Relaxed surfaces of LaNiAl2 (Cmcm)

Miller indices refer to the conventional cell with roughly a = 4.1 Å, b = 11.0 Å, c = 7.0 Å. A slab's termination, or an adsorbate's site, needn't be the most stable one. Unless it was free, the lattice is the bulk crystal's, which may come from another functional.

A (010) slab (8 Al, 4 La and 4 Ni atoms), relaxed in RPBE:
16
Lattice="4.1282 0 0 0 7.0534 0 0 0 25.7429" pbc="T T F"
La 0 5.29 8.047
Al 2.064 0.433 9.246
Al 2.064 3.093 9.246
Ni 0 1.763 9.728
Ni 2.064 5.29 10.38
Al 0 3.929 10.977
Al 0 6.651 10.977
La 2.064 1.763 12.325
La 2.064 5.29 13.418
Al 0 0.403 14.766
Al 0 3.124 14.766
Ni 2.064 1.763 15.363
Ni 0 5.29 16.015
Al 2.064 3.96 16.497
Al 2.064 6.62 16.497
La 0 1.763 17.696

A (010) slab with N added as an adsorbate (16 Al, 8 La, 1 N and 8 Ni atoms), relaxed in RPBE with the first 18 atoms held:
33
Lattice="4.1282 7.0534 0 -4.1282 7.0534 0 0 0 25.7429" pbc="T T F"
La 0 5.29 6.797
La 0 12.343 6.797
Al -2.064 7.487 7.996
Al 2.064 7.487 7.996
Al -2.064 10.147 7.996
Al 2.064 10.147 7.996
Ni 0 1.763 8.478
Ni 0 8.817 8.478
Ni -2.064 5.29 9.13
Ni 2.064 5.29 9.13
Al 0 3.929 9.727
Al 0 6.651 9.727
Al 0 10.983 9.727
Al 0 13.704 9.727
La -2.064 8.817 11.075
La 2.064 8.817 11.075
La -2.064 5.29 12.168
La 2.064 5.29 12.168
Al 0.005 0.438 13.563
Al -0.001 3.131 13.57
Al -0.005 7.491 13.563
Al 0.001 10.184 13.57
Ni 2.064 8.828 13.959
Ni -2.064 8.844 14.068
Ni -0.004 5.307 14.73
Ni 0.004 12.36 14.73
Al 2.064 3.975 15.226
Al -2.064 6.677 15.197
Al 2.064 6.652 15.188
Al -2.064 4.011 15.336
La -0.135 1.902 16.638
La 0.135 8.955 16.638
N 2.064 9.983 16.912
